Relaxed structures: F-43m CdS(110) on C2/m SrBi2O4(100)

3 cells of CdS(110) on 3 of SrBi2O4(100), with [1-1-2] along [011]; the film is strained by +4.6% and +3.0% in the plane and −3.9% along its normal. The learned potential PET-MAD placed the film on the substrate, for up to three pairs of terminations. DFT then relaxed up to 6 Å on each side of the interface, with the rest of the substrate held and the rest of the film rigid, and the same atoms of each slab alone.

The interface (24 Bi, 33 Cd, 48 O, 33 S and 12 Sr atoms), relaxed in r2SCAN+rVV10:
150
Lattice="4.3374 6.0357 0 -8.6748 6.0357 0 0 0 53.76" pbc="T T F"
Bi -2.168 3.102 7.398
Bi 2.169 3.102 7.398
Bi -2.168 9.137 7.398
O -4.334 3.734 7.696
O 0.003 3.734 7.696
O -6.504 5.21 7.742
O -2.167 5.21 7.742
O 2.171 5.21 7.742
O -4.334 9.77 7.696
Bi -4.338 5.894 7.824
Bi -0.001 5.894 7.824
Bi -4.338 11.93 7.824
O -2.166 2.382 9.293
O -6.504 8.418 9.293
O -2.166 8.418 9.293
O -4.337 5.843 9.837
O 0.001 5.843 9.837
O -4.337 11.879 9.837
Sr -4.336 3.428 10.457
Sr 0.001 3.428 10.457
Sr -4.336 9.464 10.457
Sr -6.505 6.593 10.978
Sr -2.167 6.593 10.978
Sr 2.17 6.593 10.978
O -2.169 4.189 11.607
O 2.169 4.189 11.607
O -2.169 10.224 11.607
O 0 1.597 12.146
O -4.337 7.633 12.146
O 0 7.633 12.146
Bi -2.169 4.112 13.621
Bi 2.169 4.112 13.621
Bi -2.169 10.148 13.621
O -4.337 4.797 13.768
O 0 4.797 13.768
O -6.506 6.28 13.774
O -2.169 6.28 13.774
O 2.169 6.28 13.774
O -4.337 10.832 13.768
Bi 0 0.891 14.06
Bi -4.337 6.927 14.06
Bi 0 6.927 14.06
Bi -4.337 3.786 16.949
Bi 0 3.786 16.949
Bi -4.337 9.822 16.949
O -2.169 4.433 17.236
O 2.169 4.433 17.236
O -4.337 5.916 17.242
O 0 5.916 17.242
O -2.169 10.468 17.236
O -4.337 11.951 17.242
Bi -6.506 6.6 17.388
Bi -2.169 6.6 17.388
Bi 2.169 6.6 17.388
O -4.337 3.08 18.863
O 0 3.08 18.863
O -4.337 9.115 18.863
O -6.497 6.51 19.4
O -2.171 6.539 19.397
O 2.158 6.526 19.401
Sr -2.188 4.095 19.964
Sr -2.137 10.143 20.031
Sr 2.147 4.142 20.06
Sr 0.012 1.236 20.534
Sr -4.327 7.291 20.554
Sr -0.025 7.263 20.566
O -4.295 10.877 21.133
O -4.253 4.874 21.189
O -0.174 4.86 21.241
O -2.199 2.314 21.676
O -6.522 8.35 21.719
O -2.122 8.3 21.786
O 2.145 5.493 22.938
Bi -4.356 10.84 23.135
Bi -4.391 4.829 23.2
Bi 0.049 4.805 23.24
O -6.499 5.485 23.189
O -4.275 6.987 23.181
O 0.007 0.913 23.296
O -0.059 6.949 23.3
Bi -2.185 1.527 23.528
Bi -6.489 7.588 23.607
Bi -2.17 7.664 23.727
O -2.183 5.482 24.086
S 2.347 4.763 26.326
Cd -2.696 5.213 26.275
S -3.426 2.776 26.419
S -4.783 6.747 26.405
Cd 2.685 7.16 26.941
Cd -4.546 9.154 26.88
Cd 0.842 4.266 28.321
S -1.203 5.8 28.286
Cd -6.286 6.235 28.338
S 0.289 1.748 28.394
Cd -0.58 8.31 28.36
S -2.666 9.816 28.404
S 2.401 4.779 30.337
Cd -2.693 5.269 30.312
Cd -1.279 1.24 30.401
S -3.356 2.77 30.367
S -4.796 6.785 30.377
Cd -4.192 9.284 30.416
S 0.262 1.762 32.35
Cd 0.906 4.262 32.351
S -1.184 5.786 32.35
Cd -6.323 6.274 32.351
Cd -0.54 8.285 32.351
S -2.63 9.81 32.35
Cd -1.263 1.244 34.343
S -3.353 2.768 34.343
S 2.43 4.78 34.343
Cd -2.709 5.268 34.343
S -4.799 6.792 34.343
Cd -4.155 9.291 34.343
S 0.262 1.762 36.336
Cd 0.906 4.262 36.336
S -1.184 5.786 36.336
Cd -6.323 6.274 36.336
Cd -0.54 8.285 36.336
S -2.63 9.81 36.336
Cd -1.263 1.244 38.329
S -3.353 2.768 38.328
S 2.43 4.78 38.328
Cd -2.709 5.268 38.329
S -4.799 6.792 38.328
Cd -4.155 9.291 38.329
S 0.262 1.762 40.321
Cd 0.906 4.262 40.322
S -1.184 5.786 40.321
Cd -6.323 6.274 40.322
Cd -0.54 8.285 40.322
S -2.63 9.81 40.321
Cd -1.298 1.228 42.254
S -3.384 2.751 42.335
S 2.399 4.763 42.335
Cd -2.743 5.251 42.254
S -4.83 6.775 42.335
Cd -4.189 9.275 42.254
S 0.226 1.743 44.279
S -1.22 5.767 44.279
S -2.665 9.791 44.279
Cd 0.859 4.237 44.396
Cd -6.37 6.249 44.396
Cd -0.587 8.261 44.396
Cd -3.139 5.122 45.773
Cd 2.644 7.134 45.773
Cd -4.585 9.146 45.773
S -3.454 2.736 46.371
S 2.329 4.748 46.371
S -4.9 6.76 46.371

The strained slab of F-43m CdS(110) alone (33 Cd and 33 S atoms), relaxed in r2SCAN+rVV10:
66
Lattice="4.3374 6.0357 0 -8.6748 6.0357 0 0 0 33.6" pbc="T T F"
S -3.446 2.743 6.769
S 2.335 4.754 6.767
S -4.893 6.767 6.768
Cd -3.136 5.13 7.366
Cd 2.648 7.14 7.365
Cd -4.581 9.153 7.364
Cd 0.858 4.248 8.742
Cd -6.371 6.259 8.741
Cd -0.588 8.271 8.742
S 0.229 1.753 8.862
S -1.218 5.777 8.862
S -2.663 9.8 8.862
S -3.387 2.757 10.8
S 2.397 4.768 10.801
S -4.832 6.78 10.8
Cd -1.302 1.232 10.88
Cd -2.747 5.256 10.88
Cd -4.193 9.279 10.88
S 0.261 1.761 12.812
Cd 0.905 4.261 12.812
S -1.185 5.785 12.812
Cd -6.324 6.273 12.812
Cd -0.541 8.285 12.812
S -2.631 9.809 12.812
Cd -1.264 1.243 14.805
S -3.354 2.767 14.804
S 2.43 4.779 14.804
Cd -2.71 5.267 14.805
S -4.799 6.791 14.804
Cd -4.155 9.29 14.805
S 0.261 1.761 16.797
Cd 0.905 4.261 16.798
S -1.185 5.785 16.797
Cd -6.324 6.273 16.798
Cd -0.541 8.285 16.798
S -2.631 9.809 16.797
Cd -1.264 1.243 18.791
S -3.354 2.767 18.79
S 2.43 4.779 18.79
Cd -2.71 5.267 18.791
S -4.799 6.791 18.79
Cd -4.155 9.29 18.791
S 0.261 1.761 20.783
Cd 0.905 4.261 20.783
S -1.185 5.785 20.783
Cd -6.324 6.273 20.783
Cd -0.541 8.285 20.783
S -2.631 9.809 20.783
Cd -1.298 1.227 22.716
Cd -2.744 5.251 22.716
Cd -4.19 9.274 22.716
S -3.385 2.751 22.796
S 2.398 4.763 22.796
S -4.831 6.774 22.796
S 0.226 1.742 24.74
S -1.22 5.766 24.74
S -2.666 9.79 24.74
Cd 0.858 4.237 24.857
Cd -6.371 6.248 24.857
Cd -0.588 8.26 24.857
Cd -3.14 5.121 26.234
Cd 2.643 7.133 26.234
Cd -4.586 9.145 26.234
S -3.455 2.735 26.833
S 2.328 4.747 26.833
S -4.901 6.759 26.833
